Relaxed surfaces of Y5SnTe5 (C2/m)

Miller indices refer to the conventional cell with roughly a = 13.8 Å, b = 6.2 Å, c = 8.7 Å, beta = 108.4°. A slab's termination, or an adsorbate's site, needn't be the most stable one. Unless it was free, the lattice is the bulk crystal's, which may come from another functional.

A (010) slab (4 Sn, 20 Te and 20 Y atoms), relaxed in r2SCAN+rVV10:
44
Lattice="8.6694 0 0 -4.3277 13.0329 0 0 0 24.5277" pbc="T T F"
Te -2.164 6.516 7.252
Te 2.139 2.211 7.52
Te 6.535 2.236 7.513
Sn 2.171 6.516 7.522
Te -2.193 10.797 7.513
Te 2.203 10.822 7.52
Y 0.025 4.421 7.829
Y 4.303 4.394 7.807
Y 0.039 8.639 7.807
Y 4.317 8.612 7.829
Y 0 0 7.85
Y 2.163 2.111 10.639
Y 6.505 2.106 10.643
Y -2.163 10.927 10.643
Y 2.179 10.921 10.639
Te 4.335 0 10.66
Y 2.171 6.516 10.688
Sn 0 0 10.791
Te 4.377 4.347 10.774
Te -0.041 4.363 10.801
Te -0.036 8.686 10.774
Te 4.383 8.67 10.801
Te 2.212 2.154 13.726
Sn 2.171 6.516 13.737
Te 2.13 10.879 13.726
Y 0 0 13.839
Te 6.463 2.17 13.754
Te -2.121 10.863 13.754
Y 0.008 4.405 13.889
Y 4.335 4.411 13.885
Te -2.164 6.516 13.868
Y 0.007 8.622 13.885
Y 4.334 8.628 13.889
Y 2.146 2.096 16.699
Y 6.537 2.122 16.721
Y 2.171 6.516 16.677
Y -2.196 10.911 16.721
Y 2.196 10.937 16.699
Sn 0 0 17.006
Te 0.032 4.306 17.007
Te 4.305 4.28 17.015
Te 4.309 8.727 17.007
Te 0.036 8.753 17.015
Te 4.335 0 17.276

A (20-1) slab (2 Sn, 10 Te and 10 Y atoms), relaxed in r2SCAN+rVV10 with the first 11 atoms held:
22
Lattice="6.1518 0 0 3.0759 9.203 0 0 0 24.5958" pbc="T T F"
Y 6.152 6.187 10.735
Y 0 0 10.771
Sn 3.076 0 10.771
Y 3.076 3.016 10.807
Te 6.152 3.092 10.787
Te 3.076 6.111 10.755
Y 3.076 0.031 13.789
Te 3.076 3.061 13.84
Te 6.152 6.105 13.823
Te 6.152 0.017 13.857
Y 3.076 6.09 13.892
Te 6.152 0.118 7.579
Te 3.076 3.013 7.638
Te 6.152 6.126 7.671
Y 6.152 3.175 7.819
Y 6.152 9.126 7.854
Y 3.076 3.121 16.773
Y 6.152 6.048 16.81
Y 3.076 9.129 16.792
Sn 3.076 6.121 17.044
Te 6.152 9.189 17.022
Te 6.152 2.989 17.372

A (001) slab (4 Sn, 20 Te and 20 Y atoms), relaxed in r2SCAN+rVV10:
44
Lattice="7.5258 0 0 -2.4972 11.229 0 0 0 31.75" pbc="T T F"
Te 2.445 2.271 7.584
Te 6.243 0.478 8.916
Te 1.201 6.279 8.912
Y 0.184 3.267 9.056
Y 2.409 9.035 9.322
Y 3.686 1.743 10.161
Te 5.081 4.522 10.278
Te -0.076 10.099 10.402
Y -1.138 7.237 10.654
Y 2.539 5.604 11.715
Y 7.46 0.028 11.762
Sn 1.28 2.799 11.765
Sn 3.825 8.395 11.777
Te 4.951 1.153 13.086
Y 6.332 3.883 13.126
Y 1.352 9.525 13.19
Te 0.091 6.697 13.328
Y 2.462 2.263 14.493
Te 3.765 5.053 14.488
Y 5.006 7.872 14.532
Te -1.242 10.667 14.515
Te -0.03 3.328 15.859
Te 2.558 9.021 15.891
Te 3.77 1.682 17.235
Y 5.048 4.477 17.218
Te -1.238 7.296 17.262
Y 0.066 10.085 17.258
Te 2.437 5.652 18.422
Y 1.176 2.824 18.56
Y 3.722 8.466 18.624
Te -2.423 11.196 18.664
Y 5.091 1.091 19.988
Sn 6.229 3.954 19.973
Y -0.011 6.744 20.035
Sn 1.248 9.55 19.985
Y 3.666 5.111 21.096
Te 2.604 2.25 21.348
Te 4.972 7.827 21.472
Y -1.158 10.606 21.589
Y 0.118 3.314 22.428
Y 2.343 9.082 22.694
Te 6.308 0.642 22.834
Te 1.327 6.07 22.838
Te 0.083 10.078 24.166
